Relaxed crystal structures

LiLuS2 (I41/amd), relaxed in r2SCAN:
{"group": "I4_1/amd", "origin": 1, "cell": {"a": 5.318, "c": 10.994}, "sites": [["Lu", "4a", 0, 0, 0], ["Li", "4b", 0, 0, 0.5], ["S", "8e", 0, 0, 0.2423]]}

LuSF (P213), relaxed in r2SCAN:
{"group": "P2_13", "cell": {"a": 5.978}, "sites": [["Lu", "4a", 0.0494, 0.0494, 0.0494], ["S", "4a", 0.3144, 0.3144, 0.3144], ["F", "4a", 0.6694, 0.6694, 0.6694]]}

LuSF (Pnma), relaxed in r2SCAN:
{"group": "Pnma", "cell": {"a": 6.38, "b": 3.643, "c": 8.23}, "sites": [["Lu", "4c", 0.2249, 0.25, 0.1094], ["F", "4c", 0.8762, 0.25, 0.0365], ["S", "4c", 0.4611, 0.25, 0.826]]}

LuSeF (Pnma), relaxed in r2SCAN:
{"group": "Pnma", "cell": {"a": 6.542, "b": 3.735, "c": 8.766}, "sites": [["Lu", "4c", 0.2146, 0.25, 0.1026], ["F", "4c", 0.8814, 0.25, 0.0256], ["Se", "4c", 0.4601, 0.25, 0.8268]]}

Li3LuAs2 (P-3m1), relaxed in r2SCAN:
{"group": "P-3m1", "cell": {"a": 4.176, "c": 6.671}, "sites": [["Lu", "1a", 0, 0, 0], ["As", "2d", "1/3", "2/3", 0.2465], ["Li", "2d", "1/3", "2/3", 0.6497], ["Li", "1b", 0, 0, 0.5]]}
